Relaxed structures from a DFT study of SiCl3OCH(CH3)2 adsorbed on Si-terminated C54-TiSi2(111)

They can include metastable forms and reference structures, such as a clean host or a free molecule. Learned potentials proposed many of the starting structures, and made any amorphous part.

A slab (C3Cl3H7OSi49Ti24), relaxed in rev-vdW-DF2 with the first 30 atoms held:
87
Lattice="11.8869 0 0 -3.2621 11.4608 0 0 0 25" pbc="T T F"
Si 0.07 2.651 6
Si 6.014 2.651 6
Si 2.945 6.471 6
Si 8.889 6.471 6
Si -0.123 10.292 6
Si 5.82 10.292 6
Si 3.042 1.896 6.934
Si 8.986 1.896 6.934
Si -0.026 5.716 6.934
Si 5.917 5.716 6.934
Si 2.849 9.536 6.934
Si 8.792 9.536 6.934
Ti 5.072 0.384 7.256
Ti 11.016 0.384 7.256
Ti 2.004 4.204 7.256
Ti 7.947 4.204 7.256
Ti -1.065 8.024 7.256
Ti 4.879 8.024 7.256
Ti -0.968 3.448 8.19
Ti 4.975 3.448 8.19
Ti 1.907 7.269 8.19
Ti 7.85 7.269 8.19
Ti -1.162 11.089 8.19
Ti 4.782 11.089 8.19
Si 1.062 1.936 8.512
Si 7.005 1.936 8.512
Si 3.937 5.757 8.512
Si 9.88 5.757 8.512
Si 0.868 9.577 8.512
Si 6.812 9.577 8.512
Si 3.998 1.211 9.458
Si 9.94 1.211 9.458
Si 0.929 5.032 9.459
Si 6.872 5.032 9.458
Si -2.141 8.853 9.458
Si 3.804 8.852 9.459
Si 2.92 3.452 9.736
Si 8.863 3.453 9.735
Si -0.148 7.274 9.736
Si 5.795 7.274 9.737
Si 2.727 11.093 9.735
Si 8.67 11.093 9.736
Si -0.051 2.703 10.535
Si 5.894 2.702 10.54
Si 2.827 6.526 10.541
Si 8.768 6.523 10.528
Si -0.245 10.344 10.533
Si 5.702 10.343 10.541
Ti 1.992 1.185 11.127
Ti 7.935 1.185 11.127
Ti -1.077 5.005 11.133
Ti 4.866 5.004 11.128
Ti 1.798 8.828 11.132
Ti 7.743 8.823 11.129
Ti 4.93 0.455 11.898
Ti 10.867 0.452 11.899
Ti 1.859 4.272 11.9
Ti 7.797 4.27 11.899
Ti -1.211 8.093 11.904
Ti 4.729 8.092 11.9
Si 3.805 2.752 12.267
Si 9.745 2.751 12.264
Si 0.742 6.572 12.254
Si 6.675 6.572 12.265
Si -2.331 10.395 12.262
Si 3.616 10.395 12.265
Si 0.194 2.62 12.891
Si 6.141 2.611 12.901
Si 3.075 6.429 12.902
Si 9.008 6.426 12.882
Si 5.954 10.246 12.903
Si 0.005 10.262 12.888
H -2.645 10.821 15.136
H 1.934 1.465 15.371
H 11.205 1.445 15.628
Cl -0.935 8.014 15.827
Cl 7.65 8.227 15.833
H 2.854 0.069 15.988
C -2.562 11.322 16.121
C 1.966 0.695 16.157
H 10.435 0.008 16.346
C 11.322 0.656 16.386
Si 9.339 8.707 16.902
H 2.067 1.193 17.133
O -2.453 10.296 17.16
H 11.372 1.127 17.379
Cl 9.302 7.787 18.712

A slab (C3Cl3H7OSi49Ti24), relaxed in rev-vdW-DF2 with the first 30 atoms held:
87
Lattice="11.8869 0 0 -3.2621 11.4608 0 0 0 25" pbc="T T F"
Si 0.07 2.651 6
Si 6.014 2.651 6
Si 2.945 6.471 6
Si 8.889 6.471 6
Si -0.123 10.292 6
Si 5.82 10.292 6
Si 3.042 1.896 6.934
Si 8.986 1.896 6.934
Si -0.026 5.716 6.934
Si 5.917 5.716 6.934
Si 2.849 9.536 6.934
Si 8.792 9.536 6.934
Ti 5.072 0.384 7.256
Ti 11.016 0.384 7.256
Ti 2.004 4.204 7.256
Ti 7.947 4.204 7.256
Ti -1.065 8.024 7.256
Ti 4.879 8.024 7.256
Ti -0.968 3.448 8.19
Ti 4.975 3.448 8.19
Ti 1.907 7.269 8.19
Ti 7.85 7.269 8.19
Ti -1.162 11.089 8.19
Ti 4.782 11.089 8.19
Si 1.062 1.936 8.512
Si 7.005 1.936 8.512
Si 3.937 5.757 8.512
Si 9.88 5.757 8.512
Si 0.868 9.577 8.512
Si 6.812 9.577 8.512
Si 3.997 1.211 9.458
Si 9.94 1.21 9.459
Si 0.928 5.032 9.457
Si 6.873 5.03 9.459
Si -2.14 8.851 9.459
Si 3.805 8.852 9.458
Si 2.922 3.452 9.733
Si 8.864 3.452 9.737
Si -0.149 7.274 9.734
Si 5.796 7.272 9.736
Si 2.727 11.093 9.737
Si 8.67 11.093 9.735
Si -0.052 2.703 10.532
Si 5.894 2.702 10.539
Si 2.825 6.524 10.535
Si 8.769 6.521 10.541
Si -0.242 10.343 10.541
Si 5.701 10.343 10.54
Ti 1.991 1.184 11.125
Ti 7.936 1.184 11.13
Ti -1.076 5.004 11.128
Ti 4.866 5.004 11.127
Ti 1.799 8.825 11.128
Ti 7.742 8.824 11.129
Ti 10.869 0.448 11.9
Ti 4.925 0.451 11.901
Ti 1.855 4.272 11.892
Ti 7.8 4.27 11.902
Ti -1.211 8.09 11.901
Ti 4.731 8.091 11.9
Si 3.805 2.752 12.256
Si 9.751 2.752 12.267
Si 0.742 6.573 12.253
Si 6.679 6.571 12.268
Si -2.329 10.392 12.264
Si 3.613 10.392 12.265
Si 0.204 2.599 12.886
Si 6.136 2.613 12.901
Si 3.08 6.424 12.893
Si 9.015 6.43 12.901
Si 0.006 10.248 12.902
Si 5.948 10.249 12.9
H 1.299 4.681 15.074
H -1.176 4.768 15.363
H 0.271 6.94 15.43
Cl 2.686 1.833 15.775
Cl 4.442 4.63 15.86
H -0.501 3.271 16.062
C 0.86 4.96 16.053
H 1.916 6.854 16.116
C -0.532 4.366 16.162
C 0.89 6.468 16.209
Si 3.035 3.531 16.88
O 1.681 4.378 17.116
H -0.979 4.618 17.135
H 0.494 6.755 17.194
Cl 3.761 3.02 18.706

A slab (C3Cl3H7OSi49Ti24), relaxed in rev-vdW-DF2 with the first 30 atoms held:
87
Lattice="11.8869 0 0 -3.2621 11.4608 0 0 0 25" pbc="T T F"
Si 0.07 2.651 6
Si 6.014 2.651 6
Si 2.945 6.471 6
Si 8.889 6.471 6
Si -0.123 10.292 6
Si 5.82 10.292 6
Si 3.042 1.896 6.934
Si 8.986 1.896 6.934
Si -0.026 5.716 6.934
Si 5.917 5.716 6.934
Si 2.849 9.536 6.934
Si 8.792 9.536 6.934
Ti 5.072 0.384 7.256
Ti 11.016 0.384 7.256
Ti 2.004 4.204 7.256
Ti 7.947 4.204 7.256
Ti -1.065 8.024 7.256
Ti 4.879 8.024 7.256
Ti -0.968 3.448 8.19
Ti 4.975 3.448 8.19
Ti 1.907 7.269 8.19
Ti 7.85 7.269 8.19
Ti -1.162 11.089 8.19
Ti 4.782 11.089 8.19
Si 1.062 1.936 8.512
Si 7.005 1.936 8.512
Si 3.937 5.757 8.512
Si 9.88 5.757 8.512
Si 0.868 9.577 8.512
Si 6.812 9.577 8.512
Si 3.998 1.211 9.459
Si 9.94 1.212 9.459
Si 0.929 5.031 9.458
Si 6.872 5.031 9.458
Si -2.141 8.853 9.457
Si 3.804 8.851 9.459
Si 2.921 3.453 9.737
Si 8.864 3.453 9.736
Si -0.149 7.272 9.733
Si 5.795 7.273 9.737
Si 2.727 11.093 9.735
Si 8.67 11.094 9.736
Si -0.049 2.702 10.541
Si 5.895 2.703 10.539
Si 2.826 6.524 10.542
Si 8.768 6.522 10.533
Si -0.244 10.343 10.531
Si 5.7 10.343 10.54
Ti 1.993 1.183 11.132
Ti 7.936 1.185 11.128
Ti -1.077 5.004 11.127
Ti 4.868 5.005 11.128
Ti 1.798 8.827 11.127
Ti 7.741 8.824 11.129
Ti 4.928 0.454 11.898
Ti 10.865 0.451 11.9
Ti 1.857 4.27 11.901
Ti 7.8 4.272 11.9
Ti -1.209 8.094 11.895
Ti 4.729 8.09 11.901
Si 0.742 6.573 12.25
Si 3.807 2.752 12.266
Si 9.749 2.753 12.267
Si 6.678 6.573 12.267
Si -2.334 10.391 12.256
Si 3.614 10.393 12.267
Si 0.198 2.61 12.902
Si 6.143 2.61 12.899
Si 3.077 6.422 12.904
Si 9.014 6.434 12.888
Si 5.951 10.243 12.901
Si 0 10.262 12.886
H -1.067 8.15 15.051
H -0.026 5.894 15.332
H 1.417 8.079 15.322
Cl 7.703 8.433 15.801
C -0.614 7.854 16.02
Cl -2.243 11.1 15.953
H -1.657 5.954 16.052
C -0.632 6.342 16.136
C 0.774 8.457 16.132
H 0.735 9.554 16.058
Si 9.165 9.349 16.919
H -0.216 6.03 17.106
H 1.228 8.188 17.097
O -1.433 8.396 17.104
Cl 8.448 9.77 18.771

A slab (C3Cl3H7OSi49Ti24), relaxed in rev-vdW-DF2 with the first 30 atoms held:
87
Lattice="11.8869 0 0 -3.2621 11.4608 0 0 0 25" pbc="T T F"
Si 0.07 2.651 6
Si 6.014 2.651 6
Si 2.945 6.471 6
Si 8.889 6.471 6
Si -0.123 10.292 6
Si 5.82 10.292 6
Si 3.042 1.896 6.934
Si 8.986 1.896 6.934
Si -0.026 5.716 6.934
Si 5.917 5.716 6.934
Si 2.849 9.536 6.934
Si 8.792 9.536 6.934
Ti 5.072 0.384 7.256
Ti 11.016 0.384 7.256
Ti 2.004 4.204 7.256
Ti 7.947 4.204 7.256
Ti -1.065 8.024 7.256
Ti 4.879 8.024 7.256
Ti -0.968 3.448 8.19
Ti 4.975 3.448 8.19
Ti 1.907 7.269 8.19
Ti 7.85 7.269 8.19
Ti -1.162 11.089 8.19
Ti 4.782 11.089 8.19
Si 1.062 1.936 8.512
Si 7.005 1.936 8.512
Si 3.937 5.757 8.512
Si 9.88 5.757 8.512
Si 0.868 9.577 8.512
Si 6.812 9.577 8.512
Si 3.997 1.212 9.459
Si 9.941 1.211 9.458
Si 0.928 5.031 9.457
Si 6.872 5.031 9.458
Si -2.14 8.851 9.459
Si 3.802 8.853 9.457
Si 2.92 3.453 9.736
Si 8.864 3.453 9.737
Si -0.149 7.273 9.737
Si 5.795 7.272 9.733
Si 2.726 11.094 9.736
Si 8.67 11.093 9.736
Si -0.049 2.703 10.539
Si 5.894 2.703 10.541
Si 2.823 6.522 10.53
Si 8.769 6.524 10.541
Si -0.244 10.343 10.539
Si 5.7 10.343 10.532
Ti 1.992 1.185 11.128
Ti 7.936 1.184 11.132
Ti -1.077 5.004 11.128
Ti 4.865 5.005 11.128
Ti 1.798 8.824 11.129
Ti 7.741 8.826 11.127
Ti 4.922 0.452 11.9
Ti 10.87 0.453 11.898
Ti 1.855 4.272 11.899
Ti 7.8 4.27 11.901
Ti -1.216 8.091 11.9
Ti 4.733 8.094 11.895
Si 3.805 2.753 12.267
Si 9.75 2.752 12.266
Si 0.731 6.572 12.266
Si 6.684 6.573 12.251
Si -2.331 10.393 12.267
Si 3.61 10.391 12.256
Si 0.198 2.61 12.899
Si 6.14 2.611 12.902
Si 3.065 6.436 12.884
Si 9.02 6.423 12.903
Si 0.006 10.246 12.899
Si 5.943 10.259 12.887
H 4.75 8.098 15.046
H 5.702 5.8 15.304
H 7.23 7.929 15.329
Cl 1.634 8.401 15.797
Cl 3.604 11.046 15.941
H 4.074 5.914 16.026
C 5.188 7.774 16.013
C 5.114 6.263 16.113
C 6.596 8.325 16.137
H 6.596 9.424 16.069
Si 3.106 9.303 16.913
H 5.517 5.925 17.079
H 7.035 8.035 17.103
O 4.385 8.336 17.099
Cl 2.395 9.735 18.765

A slab (C3Cl3H7OSi49Ti24), relaxed in rev-vdW-DF2 with the first 30 atoms held:
87
Lattice="11.8869 0 0 -3.2621 11.4608 0 0 0 25" pbc="T T F"
Si 0.07 2.651 6
Si 6.014 2.651 6
Si 2.945 6.471 6
Si 8.889 6.471 6
Si -0.123 10.292 6
Si 5.82 10.292 6
Si 3.042 1.896 6.934
Si 8.986 1.896 6.934
Si -0.026 5.716 6.934
Si 5.917 5.716 6.934
Si 2.849 9.536 6.934
Si 8.792 9.536 6.934
Ti 5.072 0.384 7.256
Ti 11.016 0.384 7.256
Ti 2.004 4.204 7.256
Ti 7.947 4.204 7.256
Ti -1.065 8.024 7.256
Ti 4.879 8.024 7.256
Ti -0.968 3.448 8.19
Ti 4.975 3.448 8.19
Ti 1.907 7.269 8.19
Ti 7.85 7.269 8.19
Ti -1.162 11.089 8.19
Ti 4.782 11.089 8.19
Si 1.062 1.936 8.512
Si 7.005 1.936 8.512
Si 3.937 5.757 8.512
Si 9.88 5.757 8.512
Si 0.868 9.577 8.512
Si 6.812 9.577 8.512
Si 3.997 1.21 9.459
Si 9.94 1.212 9.457
Si 0.93 5.031 9.458
Si 6.872 5.032 9.459
Si -2.14 8.852 9.459
Si 3.803 8.851 9.458
Si 2.921 3.453 9.736
Si 8.864 3.453 9.735
Si -0.148 7.273 9.736
Si 5.795 7.273 9.735
Si 2.726 11.093 9.736
Si 8.67 11.093 9.734
Si -0.05 2.704 10.537
Si 5.894 2.701 10.538
Si 2.826 6.523 10.54
Si 8.768 6.524 10.538
Si -0.243 10.343 10.542
Si 5.698 10.342 10.532
Ti 1.991 1.184 11.13
Ti 7.936 1.183 11.126
Ti -1.076 5.005 11.127
Ti 4.868 5.004 11.13
Ti 1.799 8.825 11.129
Ti 7.741 8.826 11.129
Ti 4.923 0.45 11.9
Ti 10.868 0.451 11.896
Ti 1.857 4.273 11.9
Ti 7.799 4.271 11.898
Ti -1.212 8.09 11.901
Ti 4.732 8.092 11.899
Si 3.803 2.751 12.266
Si 9.75 2.753 12.258
Si 0.739 6.573 12.264
Si 6.683 6.574 12.263
Si -2.329 10.392 12.256
Si 3.613 10.393 12.261
Si 0.195 2.613 12.895
Si 6.138 2.612 12.897
Si 3.074 6.432 12.9
Si 9.021 6.422 12.895
Si 0.003 10.251 12.904
Si 5.944 10.254 12.893
H 8.599 1.673 14.954
H 3.567 11.287 15.243
Cl 7.97 8.601 15.806
Cl 0.345 0.292 16.015
C 8.694 1.71 16.051
O 6.052 10.816 16.099
H 9.711 2.045 16.3
C 3.726 11.319 16.333
H 7.982 2.456 16.433
C 8.389 0.347 16.648
Si 7.53 10.418 16.616
H 3.559 10.313 16.741
H 6.244 0.542 16.768
H 8.539 0.368 17.742
Cl 7.59 10.316 18.661
